Relaxed point defects in Sc6Ni8Zn15 (Fm-3m)

Each is one defect in a periodic cell, named by the atoms that it adds and removes. Nearby atoms may have rearranged, and its site needn't be the most stable one. Unless it was free, the lattice is the bulk crystal's, which may come from another functional.

One interstitial H atom (HNi16Sc12Zn30), relaxed in r2SCAN with the lattice free:
59
Lattice="-5.9384 0 5.9384 5.9384 0 5.9384 0 11.8307 0" pbc="T T T"
Zn -1.476 4.45 1.482
Zn -1.476 7.39 1.482
Ni -2.002 2.009 2.008
Ni -2.002 9.831 2.008
Sc 0.006 0.004 2.335
Zn -2.963 0.004 2.969
Zn 0.006 2.964 2.97
Zn -2.963 5.92 2.969
Zn 0.006 8.876 2.97
Sc 0.006 5.92 3.593
Ni -3.925 2.009 3.931
Ni -1.999 3.922 3.934
Ni 2.011 3.922 3.934
Ni -1.999 7.918 3.934
Ni 2.011 7.918 3.934
Ni -3.925 9.831 3.931
Zn -1.475 1.477 4.458
Zn 1.486 1.477 4.458
Zn -4.451 4.45 4.457
Zn -4.451 7.39 4.457
Zn -1.475 10.362 4.458
Zn 1.486 10.362 4.458
Sc -3.598 0.004 5.938
Zn 0.006 0.004 5.938
Sc 3.61 0.004 5.938
Sc -5.933 2.342 5.938
Zn -2.962 2.964 5.938
Zn 2.974 2.964 5.938
Sc 0.006 3.578 5.938
Zn -5.933 5.92 5.938
Sc -2.34 5.92 5.938
H 0.006 5.92 5.938
Sc 2.352 5.92 5.938
Sc 0.006 8.262 5.938
Zn -2.962 8.876 5.938
Zn 2.974 8.876 5.938
Sc -5.933 9.497 5.938
Zn -1.475 1.477 7.419
Zn 1.486 1.477 7.419
Zn -4.451 4.45 7.42
Zn -4.451 7.39 7.42
Zn -1.475 10.362 7.419
Zn 1.486 10.362 7.419
Ni -3.925 2.009 7.946
Ni -1.999 3.922 7.943
Ni 2.011 3.922 7.943
Ni -1.999 7.918 7.943
Ni 2.011 7.918 7.943
Ni -3.925 9.831 7.946
Sc 0.006 5.92 8.284
Zn -2.963 0.004 8.908
Zn 0.006 2.964 8.907
Zn -2.963 5.92 8.908
Zn 0.006 8.876 8.907
Sc 0.006 0.004 9.542
Ni -2.002 2.009 9.869
Ni -2.002 9.831 9.869
Zn -1.476 4.45 10.395
Zn -1.476 7.39 10.395
